Relaxed crystal structures

PdCd2Ga (P63/mmc), relaxed in r2SCAN:
{"group": "P6_3/mmc", "cell": {"a": 4.401, "c": 8.81}, "sites": [["Pd", "2c", "1/3", "2/3", 0.25], ["Cd", "4f", "1/3", "2/3", 0.5777], ["Ga", "2b", 0, 0, 0.25]]}

PdCd2Ga (F-43m), relaxed in r2SCAN:
{"group": "F-43m", "cell": {"a": 6.574}, "sites": [["Ga", "4a", 0, 0, 0], ["Cd", "4b", 0.5, 0.5, 0.5], ["Pd", "4c", 0.25, 0.25, 0.25], ["Cd", "4d", 0.75, 0.75, 0.75]]}

Sr2Au2Sn (Immm), relaxed in r2SCAN:
{"group": "Immm", "cell": {"a": 4.65, "b": 6.484, "c": 9.106}, "sites": [["Sr", "4i", 0, 0, 0.2949], ["Au", "4g", 0, 0.2833, 0], ["Sn", "2b", 0, 0.5, 0.5]]}

Ag5Al2 (C2/c), relaxed in r2SCAN:
{"group": "C2/c", "cell": {"a": 12.756, "b": 4.936, "c": 7.411, "beta": 94.87}, "sites": [["Ag", "4e", 0, 0.1834, 0.25], ["Ag", "8f", 0.135, 0.1782, 0.9606], ["Ag", "8f", 0.2164, 0.3309, 0.3219], ["Al", "8f", 0.075, 0.3269, 0.6062]]}

Ag3Al (P63/mmc), relaxed in r2SCAN:
{"group": "P6_3/mmc", "cell": {"a": 5.762, "c": 4.633}, "sites": [["Al", "2c", "1/3", "2/3", 0.25], ["Ag", "6h", 0.831, 0.662, 0.25]]}

Sr2Au2Sn (P4/mbm), relaxed in r2SCAN:
{"group": "P4/mbm", "cell": {"a": 8.113, "c": 4.197}, "sites": [["Sn", "2a", 0, 0, 0], ["Au", "4g", 0.3768, 0.8768, 0], ["Sr", "4h", 0.178, 0.678, 0.5]]}
